Relaxed structures from a DFT study of Si at the (11-23)[1-100] symmetric tilt grain boundary in hcp Ru

They can include metastable forms and reference structures, such as a clean host or a free molecule. Learned potentials proposed many of the starting structures, and made any amorphous part.

A periodic cell (Ru155Si), relaxed in r2SCAN with the first 21 atoms held:
156
Lattice="7.0255 -5.8839 0 7.0255 5.8839 0 0 0 26.038" pbc="T T T"
Ru 4.684 -3.165 0
Ru 9.367 -3.165 0
Ru 7.025 2.719 0
Ru 1.209 0.243 0.578
Ru 5.892 0.243 0.578
Ru 10.576 0.243 0.578
Ru 6.915 -2.147 1.208
Ru 4.573 3.737 1.208
Ru 9.257 3.737 1.208
Ru 6.079 -4.632 1.687
Ru 3.737 1.252 1.687
Ru 8.42 1.252 1.687
Ru 7.972 -4.632 24.351
Ru 5.631 1.252 24.351
Ru 10.314 1.252 24.351
Ru 7.135 -2.147 24.83
Ru 4.794 3.737 24.83
Ru 9.478 3.737 24.83
Ru 3.475 0.243 25.46
Ru 8.159 0.243 25.46
Ru 12.842 0.243 25.46
Ru 4.515 -1.291 2.035
Ru 9.198 -1.289 2.037
Ru 6.857 4.594 2.035
Ru 8.397 -3.756 2.56
Ru 6.055 2.128 2.562
Ru 10.738 2.128 2.561
Ru 2.16 -0.332 3.085
Ru 6.846 -0.329 3.081
Ru 11.527 -0.33 3.084
Ru 6.054 -2.782 3.596
Ru 3.712 3.101 3.599
Ru 8.396 3.105 3.598
Ru 6.85 -5.274 4.083
Ru 4.509 0.612 4.083
Ru 9.195 0.611 4.082
Ru 3.715 -1.867 4.544
Ru 8.398 -1.871 4.543
Ru 6.056 4.01 4.545
Ru 2.15 1.547 5.037
Ru 11.518 1.547 5.037
Ru 6.835 1.55 5.036
Ru 1.374 -0.922 5.532
Ru 6.056 -0.921 5.531
Ru 10.743 -0.927 5.54
Ru 6.839 -3.398 6.022
Ru 4.497 2.487 6.031
Ru 9.179 2.478 6.032
Ru 3.704 0.009 6.514
Ru 8.389 0.003 6.515
Ru 13.074 0.005 6.514
Ru 4.494 -2.47 7.003
Ru 9.185 -2.47 6.995
Ru 6.833 3.406 7.006
Ru 1.367 0.936 7.496
Ru 6.049 0.929 7.496
Ru 10.733 0.934 7.498
Ru 2.139 -1.526 7.996
Ru 6.819 -1.531 7.976
Ru 11.503 -1.535 7.989
Ru 6.045 -4.008 8.475
Ru 3.705 1.872 8.504
Ru 8.384 1.881 8.486
Ru 4.496 -0.603 8.953
Ru 9.173 -0.605 8.951
Ru 6.838 5.285 8.953
Ru 3.697 -3.092 9.421
Ru 8.37 -3.071 9.426
Ru 6.021 2.793 9.438
Ru 2.156 0.326 9.941
Ru 6.801 0.34 9.94
Ru 11.531 0.338 9.949
Ru 6.032 -2.131 10.484
Ru 10.698 -2.112 10.489
Ru 8.386 3.764 10.467
Ru 6.77 -4.616 10.951
Ru 4.444 1.286 11.041
Ru 9.196 1.309 10.984
Ru 3.707 -1.245 11.338
Ru 8.352 -1.193 11.317
Ru 6.053 4.625 11.353
Si 9.17 -3.709 11.72
Ru 4.524 -3.733 11.826
Ru 6.914 2.147 11.813
Ru 5.904 -0.26 12.412
Ru 10.573 -0.258 12.416
Ru 1.238 -0.176 12.435
Ru 7.147 -2.794 13.025
Ru 9.324 3.171 12.999
Ru 4.769 3.16 13.108
Ru 3.503 -0.311 13.64
Ru 8.148 -0.267 13.637
Ru 12.854 -0.263 13.61
Ru 9.532 -3.783 14.1
Ru 4.835 -3.743 14.215
Ru 7.155 2.14 14.238
Ru 5.695 -1.277 14.689
Ru 10.34 -1.258 14.69
Ru 7.99 4.637 14.71
Ru 9.565 1.276 15.044
Ru 7.214 -4.615 15.064
Ru 4.894 1.257 15.051
Ru 8.042 -2.168 15.553
Ru 3.334 -2.143 15.571
Ru 5.673 3.742 15.596
Ru 2.538 0.319 16.084
Ru 7.229 0.313 16.105
Ru 11.904 0.325 16.1
Ru 5.67 -3.106 16.617
Ru 3.321 2.776 16.581
Ru 8.016 2.779 16.611
Ru 4.876 -0.625 17.086
Ru 9.556 -0.622 17.086
Ru 7.212 5.268 17.1
Ru 8.006 -4.021 17.555
Ru 5.66 1.855 17.554
Ru 10.347 1.86 17.559
Ru 2.541 -1.55 18.046
Ru 7.226 -1.557 18.046
Ru 11.9 -1.563 18.047
Ru 3.314 0.916 18.535
Ru 7.999 0.915 18.543
Ru 12.68 0.912 18.546
Ru 4.872 -2.486 19.036
Ru 9.557 -2.49 19.028
Ru 7.212 3.394 19.035
Ru 0.977 -0.008 19.527
Ru 5.661 -0.009 19.524
Ru 10.342 -0.005 19.527
Ru 7.211 -3.414 20.014
Ru 4.867 2.469 20.013
Ru 9.551 2.473 20.015
Ru 3.31 -0.933 20.504
Ru 7.993 -0.935 20.504
Ru 12.676 -0.935 20.505
Ru 2.534 1.537 20.998
Ru 7.216 1.537 21.001
Ru 11.899 1.536 21.001
Ru 5.653 -1.881 21.493
Ru 10.335 -1.879 21.491
Ru 7.993 4.003 21.493
Ru 7.2 -5.28 21.958
Ru 4.859 0.604 21.957
Ru 9.541 0.604 21.957
Ru 7.997 -2.79 22.44
Ru 5.655 3.095 22.44
Ru 10.339 3.097 22.442
Ru 2.523 -0.336 22.953
Ru 7.207 -0.336 22.955
Ru 11.89 -0.335 22.954
Ru 5.655 -3.759 23.477
Ru 3.313 2.123 23.477
Ru 7.996 2.124 23.478
Ru 4.853 -1.294 24.005
Ru 9.536 -1.295 24.004
Ru 7.194 4.59 24.005

A periodic cell (Ru155Si), relaxed in r2SCAN with the first 21 atoms held:
156
Lattice="7.0255 -5.8839 0 7.0255 5.8839 0 0 0 26.038" pbc="T T T"
Ru 4.684 -3.165 0
Ru 9.367 -3.165 0
Ru 7.025 2.719 0
Ru 1.209 0.243 0.578
Ru 5.892 0.243 0.578
Ru 10.576 0.243 0.578
Ru 6.915 -2.147 1.208
Ru 4.573 3.737 1.208
Ru 9.257 3.737 1.208
Ru 6.079 -4.632 1.687
Ru 3.737 1.252 1.687
Ru 8.42 1.252 1.687
Ru 7.972 -4.632 24.351
Ru 5.631 1.252 24.351
Ru 10.314 1.252 24.351
Ru 7.135 -2.147 24.83
Ru 4.794 3.737 24.83
Ru 9.478 3.737 24.83
Ru 3.475 0.243 25.46
Ru 8.159 0.243 25.46
Ru 12.842 0.243 25.46
Ru 4.519 -1.298 2.039
Ru 9.204 -1.299 2.039
Ru 6.861 4.586 2.037
Ru 8.4 -3.765 2.56
Ru 6.059 2.119 2.562
Ru 10.742 2.118 2.56
Ru 2.171 -0.343 3.084
Ru 6.855 -0.343 3.083
Ru 11.538 -0.344 3.084
Ru 6.065 -2.802 3.599
Ru 3.724 3.084 3.598
Ru 8.406 3.084 3.597
Ru 6.863 -5.291 4.079
Ru 4.523 0.589 4.08
Ru 9.206 0.591 4.08
Ru 3.729 -1.895 4.547
Ru 8.414 -1.895 4.546
Ru 6.07 3.988 4.547
Ru 2.17 1.518 5.036
Ru 6.852 1.52 5.037
Ru 11.536 1.523 5.036
Ru 1.391 -0.947 5.533
Ru 6.077 -0.949 5.533
Ru 10.761 -0.949 5.533
Ru 6.86 -3.43 6.02
Ru 4.518 2.448 6.027
Ru 9.205 2.454 6.022
Ru 3.728 -0.029 6.518
Ru 8.413 -0.027 6.514
Ru 13.097 -0.035 6.519
Ru 4.519 -2.51 7.005
Ru 9.202 -2.51 7.003
Ru 6.861 3.372 7.01
Ru 1.395 0.891 7.488
Ru 6.075 0.894 7.492
Ru 10.76 0.888 7.492
Ru 2.167 -1.586 7.998
Ru 6.853 -1.579 7.99
Ru 11.541 -1.587 7.993
Ru 6.075 -4.049 8.479
Ru 3.737 1.832 8.481
Ru 8.423 1.834 8.475
Ru 9.212 -0.65 8.947
Ru 6.871 5.233 8.946
Ru 4.526 -0.651 8.953
Ru 8.413 -3.143 9.431
Ru 10.753 2.747 9.438
Ru 6.077 2.731 9.455
Ru 2.179 0.288 9.923
Ru 6.869 0.285 9.927
Ru 11.543 0.282 9.92
Ru 6.062 -2.192 10.472
Ru 10.745 -2.179 10.475
Ru 8.405 3.706 10.485
Ru 6.855 -4.644 10.989
Ru 4.554 1.23 11.029
Ru 9.198 1.23 11.009
Ru 8.459 -1.326 11.337
Ru 6.059 4.604 11.332
Ru 3.708 -1.288 11.35
Ru 4.571 -3.8 11.811
Ru 9.271 -3.803 11.819
Ru 6.941 2.075 11.837
Si 5.902 -0.441 12.274
Ru 1.224 -0.304 12.377
Ru 10.597 -0.307 12.406
Ru 7.036 -2.776 13.039
Ru 4.695 3.129 13.034
Ru 9.377 3.12 13.039
Ru 7.981 -0.186 13.536
Ru 3.435 -0.234 13.643
Ru 12.853 -0.211 13.587
Ru 4.771 -3.693 14.219
Ru 9.46 -3.698 14.232
Ru 7.104 2.248 14.25
Ru 5.638 -1.178 14.638
Ru 10.285 -1.208 14.676
Ru 8.003 4.697 14.692
Ru 9.494 1.312 15.037
Ru 7.181 -4.55 15.062
Ru 4.82 1.351 15.086
Ru 7.965 -2.08 15.544
Ru 3.293 -2.107 15.569
Ru 5.612 3.81 15.575
Ru 2.504 0.373 16.114
Ru 7.184 0.381 16.08
Ru 11.862 0.373 16.083
Ru 5.636 -3.046 16.598
Ru 10.313 -3.048 16.618
Ru 7.985 2.834 16.618
Ru 4.843 -0.572 17.079
Ru 9.514 -0.574 17.084
Ru 7.174 5.312 17.092
Ru 7.968 -3.972 17.56
Ru 5.63 1.915 17.56
Ru 10.309 1.905 17.554
Ru 7.193 -1.509 18.043
Ru 2.515 -1.512 18.051
Ru 11.874 -1.506 18.052
Ru 3.289 0.951 18.541
Ru 7.966 0.957 18.539
Ru 12.65 0.959 18.536
Ru 4.847 -2.452 19.029
Ru 9.528 -2.45 19.039
Ru 7.188 3.436 19.037
Ru 0.953 0.03 19.523
Ru 5.635 0.028 19.523
Ru 10.317 0.03 19.522
Ru 7.188 -3.38 20.013
Ru 4.846 2.504 20.018
Ru 9.53 2.502 20.014
Ru 3.289 -0.906 20.504
Ru 7.97 -0.905 20.504
Ru 12.655 -0.904 20.507
Ru 2.517 1.563 21.002
Ru 7.199 1.563 21.001
Ru 11.883 1.562 21
Ru 5.637 -1.856 21.492
Ru 10.321 -1.854 21.497
Ru 7.979 4.028 21.494
Ru 7.188 -5.259 21.955
Ru 4.846 0.624 21.955
Ru 9.529 0.624 21.955
Ru 7.986 -2.773 22.439
Ru 5.644 3.112 22.44
Ru 10.328 3.111 22.44
Ru 2.516 -0.322 22.956
Ru 7.199 -0.321 22.956
Ru 11.883 -0.321 22.957
Ru 5.648 -3.748 23.477
Ru 3.306 2.135 23.479
Ru 7.99 2.136 23.478
Ru 4.849 -1.287 24.005
Ru 9.533 -1.287 24.006
Ru 7.192 4.598 24.005

A periodic cell (Ru155Si), relaxed in r2SCAN with the first 21 atoms held:
156
Lattice="7.0255 -5.8839 0 7.0255 5.8839 0 0 0 26.038" pbc="T T T"
Ru 4.684 -3.165 0
Ru 9.367 -3.165 0
Ru 7.025 2.719 0
Ru 1.209 0.243 0.578
Ru 5.892 0.243 0.578
Ru 10.576 0.243 0.578
Ru 6.915 -2.147 1.208
Ru 4.573 3.737 1.208
Ru 9.257 3.737 1.208
Ru 6.079 -4.632 1.687
Ru 3.737 1.252 1.687
Ru 8.42 1.252 1.687
Ru 7.972 -4.632 24.351
Ru 5.631 1.252 24.351
Ru 10.314 1.252 24.351
Ru 7.135 -2.147 24.83
Ru 4.794 3.737 24.83
Ru 9.478 3.737 24.83
Ru 3.475 0.243 25.46
Ru 8.159 0.243 25.46
Ru 12.842 0.243 25.46
Ru 4.518 -1.293 2.037
Ru 9.202 -1.292 2.035
Ru 6.861 4.59 2.037
Ru 8.401 -3.762 2.564
Ru 6.059 2.126 2.562
Ru 10.742 2.125 2.559
Ru 2.169 -0.333 3.082
Ru 6.851 -0.335 3.083
Ru 11.536 -0.334 3.081
Ru 6.063 -2.789 3.599
Ru 3.722 3.095 3.598
Ru 8.404 3.095 3.596
Ru 6.862 -5.278 4.079
Ru 4.521 0.602 4.082
Ru 9.204 0.604 4.078
Ru 3.727 -1.878 4.545
Ru 8.411 -1.879 4.544
Ru 6.07 4.004 4.545
Ru 2.164 1.54 5.035
Ru 6.851 1.531 5.043
Ru 11.533 1.537 5.033
Ru 1.39 -0.938 5.538
Ru 6.072 -0.933 5.536
Ru 10.757 -0.933 5.532
Ru 6.856 -3.412 6.025
Ru 4.517 2.471 6.022
Ru 9.197 2.472 6.027
Ru 3.727 -0.009 6.511
Ru 8.409 -0.005 6.511
Ru 13.091 -0.007 6.509
Ru 4.515 -2.495 7.011
Ru 9.199 -2.488 7.001
Ru 6.858 3.395 7.011
Ru 1.391 0.919 7.493
Ru 6.08 0.916 7.497
Ru 10.754 0.917 7.486
Ru 2.169 -1.555 7.986
Ru 6.85 -1.553 7.986
Ru 11.528 -1.55 7.985
Ru 6.069 -4.02 8.488
Ru 3.724 1.865 8.477
Ru 8.421 1.853 8.496
Ru 4.527 -0.618 8.949
Ru 6.862 5.257 8.949
Ru 9.197 -0.611 8.962
Ru 3.741 -3.104 9.437
Ru 8.392 -3.126 9.415
Ru 6.042 2.786 9.437
Ru 2.171 0.313 9.929
Ru 11.54 0.309 9.93
Ru 6.873 0.326 9.951
Ru 10.778 -2.155 10.467
Ru 6.088 -2.14 10.477
Ru 8.399 3.745 10.459
Ru 6.868 -4.611 10.996
Ru 4.515 1.273 10.978
Ru 9.196 1.288 10.958
Si 8.381 -1.372 11.285
Ru 3.727 -1.264 11.339
Ru 6.087 4.615 11.342
Ru 4.593 -3.763 11.824
Ru 9.251 -3.778 11.811
Ru 6.926 2.124 11.816
Ru 1.215 -0.28 12.429
Ru 10.555 -0.326 12.354
Ru 5.846 -0.245 12.473
Ru 7.046 -2.699 13.006
Ru 4.695 3.127 13.029
Ru 9.369 3.142 13.026
Ru 8.185 -0.215 13.447
Ru 3.467 -0.232 13.602
Ru 12.791 -0.233 13.597
Ru 4.783 -3.71 14.229
Ru 9.459 -3.725 14.223
Ru 7.13 2.163 14.228
Ru 5.621 -1.244 14.714
Ru 10.306 -1.235 14.681
Ru 7.959 4.645 14.7
Ru 7.179 -4.588 15.045
Ru 9.515 1.309 15.046
Ru 4.845 1.303 15.063
Ru 3.296 -2.121 15.578
Ru 7.986 -2.119 15.566
Ru 5.641 3.766 15.573
Ru 2.506 0.342 16.091
Ru 7.203 0.342 16.072
Ru 11.866 0.343 16.093
Ru 5.64 -3.093 16.616
Ru 10.323 -3.083 16.608
Ru 7.981 2.798 16.611
Ru 4.843 -0.601 17.097
Ru 9.523 -0.601 17.085
Ru 7.18 5.288 17.092
Ru 7.977 -3.995 17.55
Ru 5.637 1.88 17.557
Ru 10.319 1.885 17.561
Ru 7.195 -1.533 18.047
Ru 11.882 -1.536 18.049
Ru 2.513 -1.531 18.051
Ru 3.288 0.936 18.543
Ru 7.973 0.932 18.54
Ru 12.655 0.934 18.545
Ru 4.848 -2.472 19.038
Ru 9.532 -2.471 19.033
Ru 7.19 3.41 19.037
Ru 0.954 0.007 19.525
Ru 5.639 0.007 19.525
Ru 10.322 0.006 19.522
Ru 7.192 -3.397 20.013
Ru 4.849 2.485 20.015
Ru 9.532 2.485 20.016
Ru 3.29 -0.919 20.507
Ru 7.975 -0.92 20.504
Ru 12.659 -0.92 20.506
Ru 2.518 1.549 21.002
Ru 7.202 1.548 21.001
Ru 11.884 1.547 21.003
Ru 5.639 -1.869 21.495
Ru 10.323 -1.868 21.494
Ru 7.98 4.016 21.496
Ru 7.188 -5.27 21.957
Ru 4.847 0.612 21.957
Ru 9.531 0.612 21.956
Ru 7.987 -2.783 22.439
Ru 5.645 3.102 22.44
Ru 10.329 3.101 22.441
Ru 2.516 -0.329 22.957
Ru 7.2 -0.33 22.956
Ru 11.884 -0.329 22.956
Ru 5.649 -3.754 23.478
Ru 3.308 2.13 23.479
Ru 7.992 2.129 23.477
Ru 4.85 -1.291 24.005
Ru 9.533 -1.291 24.005
Ru 7.192 4.593 24.007

A periodic cell (Ru155Si), relaxed in r2SCAN with the first 21 atoms held:
156
Lattice="7.0255 -5.8839 0 7.0255 5.8839 0 0 0 26.038" pbc="T T T"
Ru 4.684 -3.165 0
Ru 9.367 -3.165 0
Ru 7.025 2.719 0
Ru 1.209 0.243 0.578
Ru 5.892 0.243 0.578
Ru 10.576 0.243 0.578
Ru 6.915 -2.147 1.208
Ru 4.573 3.737 1.208
Ru 9.257 3.737 1.208
Ru 6.079 -4.632 1.687
Ru 3.737 1.252 1.687
Ru 8.42 1.252 1.687
Ru 7.972 -4.632 24.351
Ru 5.631 1.252 24.351
Ru 10.314 1.252 24.351
Ru 7.135 -2.147 24.83
Ru 4.794 3.737 24.83
Ru 9.478 3.737 24.83
Ru 3.475 0.243 25.46
Ru 8.159 0.243 25.46
Ru 12.842 0.243 25.46
Ru 4.517 -1.284 2.031
Ru 9.201 -1.285 2.034
Ru 6.861 4.595 2.038
Ru 8.403 -3.749 2.561
Ru 6.062 2.137 2.562
Ru 10.745 2.136 2.558
Ru 2.168 -0.322 3.082
Ru 6.851 -0.32 3.079
Ru 11.534 -0.323 3.081
Ru 6.063 -2.774 3.591
Ru 3.721 3.108 3.596
Ru 8.404 3.112 3.597
Ru 6.864 -5.263 4.079
Ru 4.52 0.627 4.082
Ru 9.204 0.628 4.082
Ru 3.728 -1.856 4.538
Ru 8.414 -1.857 4.543
Ru 6.071 4.026 4.537
Ru 2.167 1.561 5.042
Ru 6.848 1.556 5.045
Ru 11.535 1.563 5.031
Ru 1.394 -0.907 5.538
Ru 6.075 -0.907 5.534
Ru 10.761 -0.902 5.527
Ru 6.868 -3.379 6.006
Ru 4.517 2.499 6.019
Ru 9.198 2.505 6.024
Ru 3.728 0.02 6.522
Ru 8.409 0.025 6.516
Ru 13.101 0.027 6.508
Ru 9.205 -2.452 6.995
Ru 4.506 -2.441 6.992
Ru 6.858 3.436 7.007
Ru 1.399 0.955 7.513
Ru 6.076 0.954 7.496
Ru 10.761 0.956 7.483
Ru 2.174 -1.502 8.009
Ru 6.847 -1.515 7.988
Ru 11.54 -1.514 7.976
Ru 6.073 -3.977 8.427
Ru 3.725 1.901 8.49
Ru 8.422 1.919 8.491
Ru 6.878 5.288 8.947
Ru 4.498 -0.573 8.956
Ru 9.221 -0.552 8.952
Ru 3.732 -3.082 9.438
Ru 8.423 -3.037 9.407
Ru 6.059 2.831 9.431
Ru 11.538 0.343 9.93
Ru 6.867 0.39 9.925
Ru 2.144 0.377 10.019
Ru 6.062 -2.076 10.421
Ru 10.788 -2.083 10.428
Ru 8.417 3.793 10.503
Si 6.849 -4.521 10.742
Ru 4.534 1.305 10.989
Ru 9.196 1.32 10.983
Ru 3.773 -1.285 11.357
Ru 8.386 -1.209 11.351
Ru 6.113 4.692 11.408
Ru 4.687 -3.771 11.796
Ru 9.358 -3.566 11.841
Ru 6.912 2.204 11.821
Ru 5.938 -0.269 12.389
Ru 10.551 -0.22 12.455
Ru 0.954 0.217 12.559
Ru 7.036 -2.909 12.966
Ru 4.613 3.127 12.97
Ru 9.444 3.069 13.063
Ru 3.324 -0.311 13.58
Ru 12.737 -0.373 13.73
Ru 8.123 -0.342 13.683
Ru 4.777 -3.797 14.228
Ru 7.15 2.096 14.216
Ru 9.465 -3.791 14.25
Ru 8 4.602 14.649
Ru 5.653 -1.305 14.653
Ru 10.303 -1.288 14.724
Ru 4.832 1.195 15.012
Ru 7.176 -4.689 15.078
Ru 9.52 1.235 15.063
Ru 3.299 -2.177 15.56
Ru 7.959 -2.191 15.574
Ru 5.621 3.676 15.567
Ru 2.5 0.277 16.119
Ru 7.18 0.277 16.111
Ru 11.863 0.276 16.135
Ru 5.632 -3.137 16.608
Ru 3.307 2.734 16.608
Ru 7.977 2.745 16.61
Ru 9.514 -0.656 17.107
Ru 4.839 -0.647 17.075
Ru 7.183 5.227 17.08
Ru 7.971 -4.06 17.565
Ru 5.63 1.828 17.558
Ru 10.311 1.83 17.562
Ru 2.512 -1.588 18.05
Ru 7.191 -1.586 18.056
Ru 11.882 -1.585 18.058
Ru 7.971 0.89 18.548
Ru 12.662 0.886 18.55
Ru 3.291 0.886 18.55
Ru 4.846 -2.516 19.032
Ru 9.532 -2.515 19.038
Ru 7.188 3.364 19.035
Ru 0.953 -0.03 19.527
Ru 5.635 -0.032 19.526
Ru 10.322 -0.032 19.529
Ru 7.19 -3.435 20.019
Ru 4.849 2.447 20.018
Ru 9.53 2.449 20.018
Ru 3.29 -0.954 20.509
Ru 7.975 -0.954 20.509
Ru 12.659 -0.954 20.509
Ru 2.515 1.518 21.004
Ru 7.199 1.517 21.002
Ru 11.883 1.52 21.003
Ru 5.639 -1.895 21.493
Ru 10.323 -1.898 21.493
Ru 7.981 3.989 21.495
Ru 7.188 -5.296 21.96
Ru 4.846 0.588 21.959
Ru 9.529 0.589 21.961
Ru 7.986 -2.799 22.443
Ru 5.644 3.085 22.442
Ru 10.329 3.084 22.441
Ru 2.513 -0.345 22.957
Ru 7.198 -0.344 22.957
Ru 11.881 -0.344 22.957
Ru 5.651 -3.767 23.48
Ru 3.309 2.116 23.479
Ru 7.993 2.117 23.479
Ru 4.849 -1.299 24.003
Ru 9.532 -1.299 24.004
Ru 7.19 4.585 24.003

A periodic cell (Ru155Si), relaxed in r2SCAN with the first 21 atoms held:
156
Lattice="7.0255 -5.8839 0 7.0255 5.8839 0 0 0 26.038" pbc="T T T"
Ru 4.684 -3.165 0
Ru 9.367 -3.165 0
Ru 7.025 2.719 0
Ru 1.209 0.243 0.578
Ru 5.892 0.243 0.578
Ru 10.576 0.243 0.578
Ru 6.915 -2.147 1.208
Ru 4.573 3.737 1.208
Ru 9.257 3.737 1.208
Ru 6.079 -4.632 1.687
Ru 3.737 1.252 1.687
Ru 8.42 1.252 1.687
Ru 7.972 -4.632 24.351
Ru 5.631 1.252 24.351
Ru 10.314 1.252 24.351
Ru 7.135 -2.147 24.83
Ru 4.794 3.737 24.83
Ru 9.478 3.737 24.83
Ru 3.475 0.243 25.46
Ru 8.159 0.243 25.46
Ru 12.842 0.243 25.46
Ru 4.518 -1.293 2.036
Ru 9.201 -1.292 2.03
Ru 6.856 4.596 2.034
Ru 8.4 -3.756 2.56
Ru 6.058 2.13 2.561
Ru 10.741 2.13 2.561
Ru 2.165 -0.329 3.081
Ru 6.85 -0.333 3.086
Ru 11.536 -0.329 3.079
Ru 6.06 -2.785 3.6
Ru 3.72 3.099 3.599
Ru 8.402 3.091 3.607
Ru 6.859 -5.276 4.079
Ru 4.515 0.609 4.079
Ru 9.199 0.611 4.084
Ru 3.725 -1.872 4.541
Ru 8.404 -1.87 4.537
Ru 6.067 4.01 4.54
Ru 2.161 1.545 5.036
Ru 6.846 1.541 5.041
Ru 11.528 1.537 5.038
Ru 1.387 -0.918 5.54
Ru 6.068 -0.927 5.527
Ru 10.755 -0.925 5.526
Ru 6.852 -3.404 6.019
Ru 4.509 2.482 6.022
Ru 9.196 2.479 6.022
Ru 3.718 0.003 6.515
Ru 8.404 -0.01 6.524
Ru 13.089 -0.002 6.514
Ru 4.511 -2.477 7.003
Ru 9.194 -2.465 7.003
Ru 6.854 3.4 7.005
Ru 1.374 0.918 7.487
Ru 6.05 0.936 7.494
Ru 10.767 0.935 7.49
Ru 2.156 -1.543 7.997
Ru 6.854 -1.533 7.984
Ru 11.529 -1.545 7.984
Ru 6.071 -4.021 8.475
Ru 3.736 1.873 8.496
Ru 8.406 1.873 8.482
Ru 4.517 -0.615 8.94
Ru 9.195 -0.602 8.926
Ru 6.86 5.271 8.947
Si 8.363 -3.132 9.345
Ru 3.71 -3.101 9.429
Ru 6.059 2.788 9.431
Ru 6.839 0.337 9.938
Ru 11.525 0.327 9.928
Ru 2.164 0.323 9.969
Ru 10.753 -2.14 10.45
Ru 6.042 -2.125 10.477
Ru 8.402 3.746 10.475
Ru 6.841 -4.615 10.975
Ru 4.518 1.284 11.006
Ru 9.192 1.269 11.001
Ru 3.753 -1.263 11.329
Ru 8.391 -1.305 11.301
Ru 6.038 4.634 11.334
Ru 4.569 -3.747 11.813
Ru 9.216 -3.705 11.777
Ru 6.914 2.146 11.813
Ru 5.895 -0.257 12.443
Ru 10.595 -0.274 12.414
Ru 1.207 -0.234 12.431
Ru 7.022 -2.734 13.038
Ru 4.702 3.144 13.037
Ru 9.371 3.158 13.021
Ru 3.477 -0.25 13.592
Ru 8.181 -0.258 13.557
Ru 12.841 -0.251 13.611
Ru 9.488 -3.75 14.192
Ru 4.797 -3.741 14.226
Ru 7.142 2.135 14.224
Ru 5.629 -1.259 14.709
Ru 10.317 -1.259 14.698
Ru 7.978 4.628 14.699
Ru 9.532 1.285 15.048
Ru 7.196 -4.602 15.056
Ru 4.855 1.282 15.055
Ru 3.314 -2.133 15.576
Ru 8.004 -2.141 15.57
Ru 5.654 3.748 15.575
Ru 2.518 0.326 16.093
Ru 7.209 0.321 16.088
Ru 11.887 0.326 16.1
Ru 5.649 -3.101 16.615
Ru 10.33 -3.105 16.605
Ru 7.992 2.779 16.611
Ru 4.851 -0.613 17.097
Ru 9.536 -0.616 17.091
Ru 7.193 5.27 17.094
Ru 7.986 -4.014 17.556
Ru 5.646 1.868 17.559
Ru 10.328 1.87 17.559
Ru 2.522 -1.546 18.049
Ru 7.206 -1.547 18.05
Ru 11.89 -1.549 18.05
Ru 3.296 0.923 18.544
Ru 7.982 0.921 18.542
Ru 12.665 0.921 18.546
Ru 4.856 -2.483 19.038
Ru 9.54 -2.483 19.033
Ru 7.198 3.4 19.035
Ru 0.963 -0.003 19.526
Ru 5.647 -0.003 19.527
Ru 10.33 -0.003 19.525
Ru 7.197 -3.408 20.016
Ru 4.855 2.475 20.016
Ru 9.539 2.475 20.016
Ru 3.297 -0.929 20.507
Ru 7.981 -0.931 20.506
Ru 12.665 -0.93 20.506
Ru 2.522 1.541 21.002
Ru 7.207 1.54 21.002
Ru 11.89 1.539 21.003
Ru 5.644 -1.876 21.496
Ru 10.327 -1.875 21.495
Ru 7.986 4.008 21.495
Ru 7.192 -5.277 21.958
Ru 4.85 0.606 21.958
Ru 9.534 0.606 21.957
Ru 7.991 -2.787 22.44
Ru 5.649 3.097 22.441
Ru 10.333 3.097 22.441
Ru 2.518 -0.333 22.956
Ru 7.202 -0.333 22.956
Ru 11.886 -0.333 22.956
Ru 5.652 -3.758 23.478
Ru 3.31 2.126 23.479
Ru 7.994 2.126 23.478
Ru 4.851 -1.293 24.006
Ru 9.534 -1.293 24.006
Ru 7.193 4.591 24.006
